Relaxed point defects in Nb15Ta3Te31Sb10Bi (P3m1)

Each is one defect in a periodic cell, named by the atoms that it adds and removes. Nearby atoms may have rearranged, and its site needn't be the most stable one. Unless it was free, the lattice is the bulk crystal's, which may come from another functional.

One interstitial H atom (BiHNb15Sb10Ta3Te31), relaxed in r2SCAN+rVV10 with the lattice free:
61
Lattice="-0.0005 0.0003 8.5568 6.9749 12.0808 0 -13.966 0.0094 0.0008" pbc="T T T"
Te 0.004 8.053 0.148
Te 0.021 2.675 0.924
Nb -2.393 6.668 0.925
Nb 2.403 6.668 0.909
Te -4.666 10.749 0.916
Te 4.671 10.727 0.924
Nb 0.005 10.821 0.925
Te -8.725 1.01 1.428
Te -10.473 4.03 1.419
Te -8.725 7.057 1.419
Te -5.236 7.053 1.428
Te -5.227 1.011 1.463
Te -3.488 4.023 1.463
Nb -2.317 1.339 1.936
Sb 0.007 5.367 1.919
Sb -2.323 9.396 1.923
Sb 2.331 9.394 1.919
Nb -11.582 1.377 1.952
Nb -6.982 9.344 1.952
Te -7.036 4.064 2.817
Te -6.985 12.088 2.806
Nb -9.38 2.647 3.733
Nb -6.982 6.802 3.733
Te -2.278 6.743 3.806
Te 2.277 6.741 3.791
Te -0.002 10.684 3.806
Nb -4.721 2.727 3.875
Te -10.477 0.006 4.286
Te -3.488 0.019 4.306
Te -12.217 3.019 4.286
Te -1.759 3.013 4.306
Te -8.722 9.073 4.286
Te -5.243 9.072 4.286
Sb -7.02 1.339 4.786
Nb 0.001 5.249 4.809
Sb -9.288 5.364 4.753
Sb -4.668 5.412 4.786
Nb -2.428 9.457 4.815
Nb 2.431 9.458 4.809
H -5.981 3.455 4.903
Bi 0.003 8.054 5.741
Te -6.976 12.083 5.823
Te -9.253 2.715 6.631
Ta 0.015 2.745 6.607
Te -6.977 6.658 6.631
Ta -4.591 10.706 6.606
Ta 4.607 10.698 6.607
Te -4.626 2.672 6.748
Te -1.733 5.024 7.15
Te 1.752 5.027 7.131
Te -3.488 8.061 7.143
Te 3.499 8.053 7.131
Te -1.749 11.073 7.143
Te 1.759 11.072 7.15
Sb -11.641 1.337 7.609
Sb -2.261 1.307 7.636
Sb -6.977 9.415 7.609
Nb -6.963 1.259 7.674
Nb -9.372 5.412 7.654
Nb -4.571 5.402 7.674
Sb -6.975 4.029 8.515
